Relaxed structures from a DFT study of gaseous GeH2(thf); name: dihydrido(tetrahydrofuran)germanium

They can include metastable forms and fragments. An ion may have rearranged or come apart. Learned potentials proposed many of the starting structures.

The neutral form of GeH2(thf) (4 C, 1 Ge, 10 H and 1 O atoms, singlet), relaxed in ωB97X-D3(BJ):
16
pbc="F F F"
Ge -0.113 2.804 -0.689
H 1.124 2.231 -1.53
H -1.153 2.443 -1.839
C -0.398 -1.54 -0.053
C 0.248 -1.074 1.275
C 0.55 0.408 1.045
O -0.386 0.807 0.026
C -0.426 -0.279 -0.921
H 0.174 -2.342 -0.542
H -1.416 -1.916 0.12
H -0.452 -1.199 2.113
H 1.163 -1.631 1.52
H 0.384 1.058 1.913
H 1.573 0.57 0.661
H -1.332 -0.146 -1.525
H 0.459 -0.195 -1.575

The cation of GeH2(thf) (4 C, 1 Ge, 10 H and 1 O atoms, charge +1, doublet), relaxed in ωB97X-D3(BJ):
16
pbc="F F F"
Ge 1.916 -1.817 -0.569
H 2.022 -2.569 0.769
H 3.078 -0.892 -0.967
C -1.238 0.576 0.853
C -0.986 1.171 -0.537
C 0.451 0.782 -0.831
O 0.618 -0.502 -0.098
C -0.549 -0.773 0.782
H -2.307 0.465 1.081
H -0.783 1.199 1.638
H -1.117 2.261 -0.563
H -1.665 0.728 -1.282
H 1.192 1.474 -0.406
H 0.671 0.588 -1.89
H -1.155 -1.546 0.287
H -0.147 -1.146 1.733

The anion of GeH2(thf) (4 C, 1 Ge, 10 H and 1 O atoms, charge -1, doublet), relaxed in ωB97X-D3(BJ):
16
pbc="F F F"
Ge 2.125 1.962 -1.865
H 2.261 0.383 -2.198
H 0.526 1.829 -1.652
C -0.236 -1.084 -0.352
C 0.65 -0.54 0.792
C -0.255 0.486 1.486
O -1.594 0.079 1.198
C -1.558 -0.322 -0.172
H 0.214 -0.876 -1.333
H -0.392 -2.171 -0.253
H 0.939 -1.344 1.488
H 1.563 -0.064 0.399
H -0.143 0.521 2.581
H -0.071 1.494 1.07
H -2.458 -0.926 -0.367
H -1.571 0.571 -0.823

The neutral form of GeH(thf) (4 C, 1 Ge, 9 H and 1 O atoms, doublet), relaxed in ωB97X-D3(BJ):
15
pbc="F F F"
Ge -0.4 0.356 -3.061
H 1.143 0.684 -2.738
C -0.293 0.536 1.34
C 0.078 -0.952 1.119
C 0.231 -1.079 -0.399
O -0.563 0 -0.928
C -0.309 1.13 -0.071
H -1.284 0.624 1.808
H 0.428 1.062 1.982
H -0.721 -1.611 1.486
H 1.007 -1.236 1.635
H 1.274 -0.932 -0.729
H -0.156 -2.011 -0.83
H -1.101 1.866 -0.258
H 0.665 1.564 -0.355

The cation of GeH(thf) (4 C, 1 Ge, 9 H and 1 O atoms, charge +1, singlet), relaxed in ωB97X-D3(BJ):
15
pbc="F F F"
Ge -0.647 2.867 0.376
H -1.911 2.635 -0.547
C 0.752 -1.082 0.651
C 0 -1.211 -0.678
C -0.936 -0.016 -0.67
O -0.183 1.014 0.109
C 1.021 0.407 0.745
H 0.126 -1.416 1.494
H 1.687 -1.659 0.67
H 0.696 -1.151 -1.529
H -0.56 -2.153 -0.762
H -1.87 -0.195 -0.12
H -1.149 0.421 -1.653
H 1.887 0.727 0.149
H 1.087 0.811 1.763

The anion of GeH(thf) (4 C, 1 Ge, 9 H and 1 O atoms, charge -1, triplet), relaxed in ωB97X-D3(BJ):
15
pbc="F F F"
Ge 1.23 0.185 -3.225
H 2.276 -0.589 -2.245
C 0.771 0.288 0.705
C 0.046 -1.028 0.343
C -1.408 -0.583 0.119
O -1.56 0.632 0.853
C -0.343 1.341 0.62
H 1.193 0.244 1.722
H 1.581 0.505 -0.008
H 0.113 -1.76 1.165
H 0.469 -1.477 -0.568
H -1.581 -0.394 -0.957
H -2.162 -1.296 0.489
H -0.269 2.14 1.375
H -0.359 1.792 -0.389
